Relaxed structures: Pbam Ti9Se2(010) on P63/mmc VP(10-10)

4 cells of Ti9Se2(010) on 5 of VP(10-10), with [100] along [1-21-3]; the film is strained by +2.4% and +0.7% in the plane and −1.3% along its normal. The learned potential PET-MAD placed the film on the substrate, for up to three pairs of terminations. DFT then relaxed up to 6 Å on each side of the interface, with the rest of the substrate held and the rest of the film rigid, and the same atoms of each slab alone.

The interface (50 P, 16 Se, 72 Ti and 50 V atoms), relaxed in r2SCAN+rVV10:
188
Lattice="3.1373 6.1953 0 -12.5491 6.1953 0 0 0 40.96" pbc="T T F"
P -1.572 1.548 6.715
P -10.984 7.743 6.715
P -7.847 7.743 6.715
P -4.709 7.743 6.715
P -1.572 7.743 6.715
V -0.005 0.105 7.781
V -3.141 2.99 7.782
V -0.004 2.99 7.782
V -9.416 6.3 7.781
V -6.279 6.3 7.781
V -3.142 6.3 7.781
V -0.005 6.3 7.781
V -9.415 9.186 7.782
V -6.278 9.186 7.782
V -3.141 9.186 7.782
P -7.845 4.646 8.463
P -4.708 4.646 8.463
P -1.57 4.646 8.463
P 1.567 4.646 8.463
P -7.845 10.842 8.463
P -3.137 1.548 9.546
P 0 1.548 9.546
P -9.412 7.743 9.546
P -6.274 7.743 9.546
P -3.137 7.743 9.546
V -4.707 3.119 10.379
V -1.57 3.119 10.379
V 1.567 3.119 10.379
V -10.982 6.171 10.378
V -7.845 6.171 10.378
V -4.708 6.171 10.378
V -1.571 6.171 10.378
V 1.567 6.171 10.378
V -7.845 9.315 10.379
V -4.707 9.315 10.379
P -9.412 4.647 11.281
P -6.275 4.646 11.281
P -3.138 4.646 11.281
P -0.001 4.646 11.281
P -9.412 10.842 11.281
P -1.569 1.549 12.174
P -10.98 7.744 12.174
P -7.843 7.744 12.174
P -4.706 7.744 12.174
P -1.569 7.744 12.174
V 0 0 13.08
V -6.274 3.098 13.08
V -3.137 3.098 13.08
V 0 3.098 13.08
V -9.412 6.195 13.08
V -6.274 6.195 13.08
V -3.137 6.195 13.08
V 0 6.195 13.08
V -9.412 9.293 13.08
V -6.274 9.293 13.08
P -7.843 4.646 13.985
P -4.706 4.646 13.985
P -1.569 4.646 13.985
P 1.569 4.646 13.985
P -7.843 10.842 13.985
P 0.007 1.537 14.883
P -3.136 1.558 14.885
P -9.409 7.726 14.889
P -6.271 7.748 14.895
P -3.126 7.761 14.892
V -4.689 3.108 15.794
V -1.571 3.086 15.775
V -10.984 6.169 15.802
V -7.84 6.188 15.787
V -4.671 6.219 15.804
V -1.555 6.223 15.774
V 1.575 6.204 15.778
V -10.974 9.272 15.803
V -7.863 9.277 15.777
V -4.688 9.3 15.82
P 0.003 4.681 16.625
P -3.118 4.645 16.671
P -6.258 4.665 16.707
P -6.289 10.821 16.718
P -9.432 10.858 16.714
P -1.556 1.503 17.633
P -10.967 7.665 17.588
P -7.927 7.69 17.64
P -4.586 7.799 17.678
P -1.535 7.803 17.676
V -0.002 3.088 18.244
V -3.018 6.166 18.387
V -6.21 6.314 18.362
V -6.311 9.211 18.382
V -9.407 9.323 18.4
V -6.209 3.173 18.505
V -3.084 3.152 18.521
V 0.017 6.164 18.453
V -9.422 6.037 18.594
V -9.41 12.343 18.554
P -4.705 4.847 19.323
P -1.466 4.644 19.414
P 1.295 4.453 19.636
P -7.855 10.627 19.605
Ti -10.907 8.061 19.969
P -8.618 4.268 20.112
Ti -4.535 7.252 20.322
Se -2.916 1.786 20.773
Ti -6.708 5.495 20.766
Ti -0.562 2.902 21.006
Se -2.949 9.132 21.02
Ti -6.968 8.644 21.067
Se 0.151 0.346 21.217
Ti -3.239 4.531 21.169
Ti -0.543 5.537 21.534
Ti -9.826 10.252 21.504
Se -9.152 7.672 21.673
Ti -10.278 5.21 21.989
Ti -4.828 9.829 22.524
Ti -1.53 7.966 22.663
Ti 1.488 6.775 22.86
Ti -5.285 4.498 23.118
Ti -11.215 7.903 23.163
Ti -1.851 3.393 23.293
Ti -7.872 6.357 23.329
Ti -5.338 7.157 23.446
Ti 0.733 4.228 23.732
Ti -2.818 5.776 23.773
Ti -8.632 9.088 23.829
Ti -0.303 6.528 24.721
Ti -6.262 9.524 24.743
Ti -9.55 11.36 24.676
Ti -3.276 8.239 24.764
Ti -3.847 3.152 25.035
Ti -10.085 6.158 24.963
Ti -0.683 1.697 25.074
Ti -6.968 4.726 25.14
Ti -1.329 4.254 25.956
Ti -4.466 5.803 25.956
Ti -7.603 7.352 25.956
Ti -10.74 8.901 25.956
Se -2.53 1.87 26.852
Se -5.667 3.418 26.852
Se -8.805 4.967 26.852
Se -11.942 6.516 26.852
Ti 1.252 5.452 27.033
Ti -1.885 7.001 27.033
Ti -5.022 8.55 27.033
Ti -8.159 10.099 27.033
Ti -0.315 2.357 28.274
Ti -3.453 3.906 28.274
Ti -6.59 5.455 28.274
Ti -9.727 7.004 28.274
Se -0.961 4.968 28.456
Se -4.098 6.517 28.456
Se -7.236 8.066 28.456
Se -10.373 9.614 28.456
Ti 0.238 7.355 29.35
Ti -2.899 8.903 29.35
Ti -6.037 10.452 29.35
Ti -9.174 12.001 29.35
Ti 0.885 4.749 30.206
Ti -2.252 6.297 30.206
Ti -5.39 7.846 30.206
Ti -8.527 9.395 30.206
Ti -1.697 3.519 30.606
Ti -4.834 5.068 30.606
Ti -7.971 6.616 30.606
Ti -11.108 8.165 30.606
Ti -0.971 1.086 31.551
Ti -4.108 2.635 31.551
Ti -7.245 4.184 31.551
Ti -10.383 5.732 31.551
Ti -0.281 6.328 32.135
Ti -3.418 7.876 32.135
Ti -6.555 9.425 32.135
Ti -9.692 10.974 32.135
Ti 0.255 3.503 32.609
Ti -2.882 5.052 32.609
Ti -6.019 6.601 32.609
Ti -9.157 8.149 32.609
Ti -2.232 2.476 33.497
Ti -5.369 4.025 33.497
Ti -8.507 5.574 33.497
Ti -11.644 7.123 33.497
Ti 1.475 5.941 34.142
Ti -1.662 7.49 34.142
Ti -4.799 9.038 34.142
Ti -7.936 10.587 34.142
Se -0.987 4.93 34.37
Se -4.124 6.478 34.37
Se -7.261 8.027 34.37
Se -10.399 9.576 34.37

The strained slab of Pbam Ti9Se2(010) alone (16 Se and 72 Ti atoms), relaxed in r2SCAN+rVV10:
88
Lattice="3.1373 6.1953 0 -12.5491 6.1953 0 0 0 26.88" pbc="T T F"
Se -2.498 1.789 6.642
Se -5.635 3.338 6.642
Se -8.772 4.887 6.643
Se -11.91 6.435 6.642
Ti -0.052 2.762 6.932
Ti -3.19 4.311 6.931
Ti -6.326 5.86 6.932
Ti -9.464 7.409 6.931
Ti -0.631 5.491 7.5
Ti -3.767 7.04 7.501
Ti -6.906 8.588 7.501
Ti -10.042 10.137 7.501
Ti 1.874 6.553 8.461
Ti -1.263 8.101 8.461
Ti -4.4 9.65 8.461
Ti -7.538 11.199 8.461
Ti -1.76 3.253 8.973
Ti -4.897 4.802 8.973
Ti -8.034 6.351 8.973
Ti -11.172 7.9 8.973
Ti 0.697 4.233 9.499
Ti -2.441 5.782 9.501
Ti -5.578 7.33 9.499
Ti -8.715 8.879 9.5
Ti -0.078 6.573 10.455
Ti -3.215 8.121 10.455
Ti -6.352 9.67 10.455
Ti -9.49 11.219 10.455
Ti -0.62 1.633 10.852
Ti -3.757 3.182 10.853
Ti -6.895 4.731 10.852
Ti -10.032 6.279 10.852
Ti -1.275 4.217 11.743
Ti -4.412 5.766 11.743
Ti -7.55 7.315 11.743
Ti -10.687 8.864 11.743
Se -2.477 1.833 12.639
Se -5.614 3.382 12.639
Se -8.751 4.93 12.639
Se -11.888 6.479 12.639
Ti 1.306 5.415 12.819
Ti -1.831 6.964 12.819
Ti -4.969 8.513 12.819
Ti -8.106 10.062 12.819
Ti -0.262 2.321 14.06
Ti -3.399 3.87 14.06
Ti -6.536 5.418 14.06
Ti -9.674 6.967 14.06
Se -0.908 4.931 14.242
Se -4.045 6.48 14.242
Se -7.182 8.029 14.242
Se -10.32 9.578 14.242
Ti 0.291 7.318 15.137
Ti -2.846 8.867 15.137
Ti -5.983 10.416 15.137
Ti -9.121 11.964 15.137
Ti 0.938 4.712 15.993
Ti -2.199 6.261 15.993
Ti -5.336 7.809 15.993
Ti -8.473 9.358 15.993
Ti -1.643 3.482 16.392
Ti -4.78 5.031 16.392
Ti -7.918 6.58 16.392
Ti -11.055 8.129 16.392
Ti -0.917 1.049 17.338
Ti -4.054 2.598 17.338
Ti -7.192 4.147 17.338
Ti -10.329 5.696 17.338
Ti -0.227 6.291 17.921
Ti -3.364 7.84 17.921
Ti -6.502 9.388 17.921
Ti -9.639 10.937 17.921
Ti 0.308 3.466 18.396
Ti -2.829 5.015 18.396
Ti -5.966 6.564 18.396
Ti -9.103 8.113 18.396
Ti -2.179 2.44 19.284
Ti -5.316 3.988 19.284
Ti -8.453 5.537 19.284
Ti -11.591 7.086 19.284
Ti 1.529 5.904 19.928
Ti -1.609 7.453 19.928
Ti -4.746 9.002 19.928
Ti -7.883 10.551 19.928
Se -0.933 4.893 20.156
Se -4.071 6.442 20.156
Se -7.208 7.991 20.156
Se -10.345 9.539 20.156
